Relaxed structures from a DFT study of the aqueous equilibrium H2SO4 ⇌ HSO4⁻ + H⁺; ligand, in any protonation state: sulfate

They can include metastable forms and fragments. Learned potentials proposed many of the starting structures.

A dissolved species (2 H, 4 O and 1 S atoms, singlet), relaxed in B3LYP-D4 in a continuum of water:
7
pbc="F F F"
O 1.516 0.511 0.953
S 0.414 0.294 0.081
O 0.506 -1.219 -0.346
O 0.202 1.103 -1.078
O -0.864 0.35 1.001
H -0.074 -1.438 -1.105
H -1.701 0.4 0.494

A dissolved species (2 H, 4 O and 1 S atoms, singlet), relaxed in B3LYP-D4 in a continuum of water:
7
pbc="F F F"
O -1.56 0.765 -0.298
S -0.349 0.171 0.166
O 0.106 -0.98 -0.817
O 0.78 1.207 -0.147
O -0.261 -0.299 1.514
H -0.367 -1.821 -0.646
H 1.651 0.957 0.228

A dissolved species (1 H, 4 O and 1 S atoms, charge -1, singlet), relaxed in B3LYP-D4 in a continuum of water:
6
pbc="F F F"
O 0.118 -0.705 -1.387
S -0.393 -0.019 -0.205
O -0.542 1.419 -0.395
O -1.536 -0.664 0.418
O 0.754 -0.201 0.941
H 1.599 0.171 0.628

A dissolved species with 12 outer waters (25 H, 16 O and 1 S atoms, charge -1, singlet), relaxed in B3LYP-D4 in a continuum of water:
42
pbc="F F F"
O -0.626 0.826 -1.22
S -0.17 0.897 0.172
O -0.922 1.864 0.968
O -0.173 -0.445 0.792
O 1.299 1.396 0.176
H 1.968 0.722 -0.354
O 0.792 -0.819 3.363
H 0.406 -0.674 2.47
H 0.088 -1.245 3.874
O 0.894 -1.033 -2.861
H 0.289 -0.329 -2.56
H 0.67 -1.774 -2.25
O 2.955 -2.551 0.122
H 2.059 -2.848 -0.132
H 2.949 -2.523 1.111
O -3.7 1.088 1.024
H -2.799 1.47 1.062
H -4.134 1.399 1.832
O 0.252 2.735 -3.059
H -0.301 2.636 -3.849
H -0.086 2.06 -2.43
O -2.75 -1.57 1.205
H -3.261 -0.734 1.127
H -1.824 -1.259 1.149
O 2.974 -2.398 2.87
H 2.83 -3.266 3.277
H 2.172 -1.867 3.103
O 0.248 -2.742 -0.751
H 0.102 -1.946 -0.196
H -0.641 -3.165 -0.787
O -2.426 -3.523 -0.714
H -2.642 -4.369 -0.294
H -2.662 -2.836 -0.042
O 2.799 -0.134 -1.069
H 2.255 -0.421 -1.846
H 2.928 -0.982 -0.556
O -0.001 5.197 -1.862
H -0.798 5.615 -2.222
H 0.059 4.325 -2.325
O -0.322 4.662 0.867
H -0.529 3.709 0.907
H -0.222 4.851 -0.094

A dissolved species with 12 outer waters (25 H, 16 O and 1 S atoms, charge -1, singlet), relaxed in B3LYP-D4 in a continuum of water:
42
pbc="F F F"
O -0.463 -0.61 -3.222
S 0.409 -1.107 -2.158
O 0.085 -0.469 -0.862
O 0.44 -2.561 -2.063
O 1.874 -0.69 -2.505
H 2.006 0.365 -2.487
O 0.352 2.004 0.517
H 0.3 1.152 0.038
H -0.359 1.944 1.193
O 3.107 1.975 0.183
H 2.185 2.093 0.5
H 3.338 1.058 0.469
O -0.523 -3.629 0.41
H 0.018 -3.032 0.972
H -0.248 -3.376 -0.495
O -1.786 1.383 2.183
H -2.186 0.863 1.434
H -2.482 1.967 2.517
O -0.172 3.084 -1.989
H -0.058 2.889 -1.032
H -0.952 2.535 -2.237
O -3.104 -2.684 0.589
H -2.185 -3.055 0.559
H -3.41 -2.845 1.494
O -0.156 -0.285 3.615
H -0.687 -0.907 4.134
H -0.812 0.315 3.184
O 1.063 -1.556 1.5
H 0.631 -1.102 2.265
H 0.704 -1.114 0.7
O -2.519 -0.051 0.021
H -1.605 -0.212 -0.299
H -2.843 -0.959 0.243
O -2.328 1.352 -2.553
H -2.641 1.011 -1.694
H -1.719 0.645 -2.861
O 2.239 1.784 -2.404
H 2.627 1.897 -1.495
H 1.368 2.257 -2.364
O 3.611 -0.638 0.98
H 4.157 -0.696 1.778
H 2.727 -0.996 1.247

A dissolved species with 12 outer waters (25 H, 16 O and 1 S atoms, charge -1, singlet), relaxed in B3LYP-D4 in a continuum of water:
42
pbc="F F F"
O -0.408 -1.937 -2.908
S -0.779 -0.734 -2.176
O -1.799 0.078 -2.851
O -1.162 -1.016 -0.785
O 0.536 0.129 -2.141
H 0.402 1.106 -1.736
O -2.445 2.53 -1.411
H -2.451 1.676 -1.885
H -2.874 2.351 -0.54
O 1.573 -3.539 -1.514
H 0.902 -3.119 -2.089
H 1.213 -3.396 -0.611
O -0.952 2.181 -4.559
H -0.414 2.728 -3.967
H -1.245 1.438 -3.993
O 0.259 2.419 -1.19
H 0.518 2.307 -0.242
H -0.721 2.587 -1.189
O -3.541 1.992 1.08
H -2.808 1.419 1.414
H -3.533 2.775 1.651
O 0.418 -2.602 0.899
H -0.193 -2.109 0.309
H 1.123 -1.94 1.092
O -0.728 -1.68 3.308
H 0.137 -1.424 3.704
H -0.45 -2.19 2.515
O 3.014 -1.125 -1.345
H 2.274 -0.586 -1.686
H 2.663 -2.042 -1.427
O 0.925 1.724 1.354
H 0.05 1.299 1.565
H 1.095 2.362 2.063
O -1.396 0.397 1.62
H -1.237 -0.308 2.298
H -1.338 -0.064 0.755
O 2.391 -0.65 1.311
H 1.932 0.221 1.288
H 2.736 -0.793 0.396
O 1.935 -1.142 4.035
H 2.148 -0.31 4.483
H 2.231 -1.013 3.108
